Relaxed point defects in Cd2Ru2O7 (Fd-3m)

Each is one defect in a periodic cell, named by the atoms that it adds and removes. Nearby atoms may have rearranged, and its site needn't be the most stable one. Unless it was free, the lattice is the bulk crystal's, which may come from another functional.

One interstitial H atom (Cd8HO28Ru8, net moment 0.1 μB), relaxed in r2SCAN with the lattice free:
45
Lattice="5.0796 5.0762 0.0018 5.0782 -5.0748 -0.0072 0.0054 -0.0089 -10.1716" pbc="T T T"
Ru 5.067 -0.039 -10.163
Ru 7.596 2.521 -10.171
O 3.799 -1.306 -9.489
O 1.272 1.227 -9.026
O 6.329 -0.724 -8.869
O 4.317 1.218 -8.851
O 8.369 1.236 -8.906
O 6.361 3.205 -8.874
O 3.867 3.829 -8.274
Cd 5.053 -2.766 -7.699
Cd 2.41 0.004 -7.646
Ru 7.608 -0.027 -7.625
Ru 5.085 2.517 -7.599
H 4.723 -0.438 -7.193
O 6.344 1.233 -6.868
O 4.165 -1.019 -6.642
O 8.882 0.82 -6.355
O 7.027 -1.275 -6.347
O 3.844 1.785 -6.306
O 5.927 3.774 -6.333
O 1.277 1.259 -5.849
Ru 7.609 -2.532 -5.08
Ru 5.083 5.064 -5.081
Cd 7.58 2.453 -5.035
Cd 5.035 0.058 -4.874
O 3.827 3.792 -4.382
O 4.328 -3.81 -3.835
O 6.318 -1.847 -3.836
O 1.276 -0.716 -3.838
O 3.275 1.267 -3.796
O 6.35 1.259 -3.675
O 3.761 -1.306 -3.365
Ru 5.061 -2.544 -2.552
Ru 2.501 -0.024 -2.542
Cd 7.646 0.003 -2.501
Cd 5.027 2.503 -2.502
O 6.323 -3.822 -1.893
O 3.779 -3.305 -1.292
O 1.84 -1.301 -1.289
O 5.734 -1.263 -1.297
O 3.798 0.719 -1.275
O 3.786 3.777 -1.25
O 6.32 1.256 -0.639
Cd 10.093 0 -0.034
Cd 2.577 2.48 -0.015

One interstitial He atom (Cd8HeO28Ru8), relaxed in r2SCAN with the lattice free:
45
Lattice="5.0632 5.0659 0.0016 5.0851 -5.0879 0.023 -0.0246 0.0214 -10.1584" pbc="T T T"
Cd 2.628 2.473 -10.102
Cd 5.043 5.064 -10.133
He 5.274 -2.643 -10.032
O 3.748 -1.196 -9.508
O 6.348 -0.679 -8.934
O 4.326 1.267 -8.874
O 8.385 1.272 -8.905
O 6.345 3.173 -8.863
O 1.339 1.167 -8.812
O 3.814 3.804 -8.339
Cd 2.627 -0.02 -7.583
Ru 7.604 -0.017 -7.644
Ru 5.084 2.534 -7.601
Cd 5.095 -2.655 -7.544
O 6.339 1.244 -6.923
O 6.966 -1.301 -6.383
O 8.879 0.729 -6.355
O 3.845 -1.31 -6.339
O 3.813 1.763 -6.337
O 5.732 3.785 -6.324
O 1.264 1.264 -5.774
Ru 7.606 -2.54 -5.075
Cd 5.029 0.034 -5.061
Cd 7.644 2.477 -5.067
Ru 5.055 5.064 -5.082
O 8.858 -1.268 -4.356
O 4.3 -3.801 -3.819
O 6.323 -1.864 -3.838
O 1.233 -0.635 -3.79
O 3.274 1.291 -3.81
O 6.326 1.268 -3.803
O 3.755 -1.259 -3.274
Ru 5.057 -2.506 -2.569
Ru 2.503 0.026 -2.534
Cd 7.64 0.033 -2.522
Cd 5.02 2.514 -2.544
O 6.328 -3.77 -1.826
O 5.686 -1.168 -1.38
O 3.754 -3.268 -1.332
O 1.828 -1.242 -1.259
O 3.782 0.799 -1.27
O 8.87 -1.277 -1.241
O 6.346 1.272 -0.706
Ru 2.543 -2.52 -0.01
Ru 5.084 0.009 -0.021
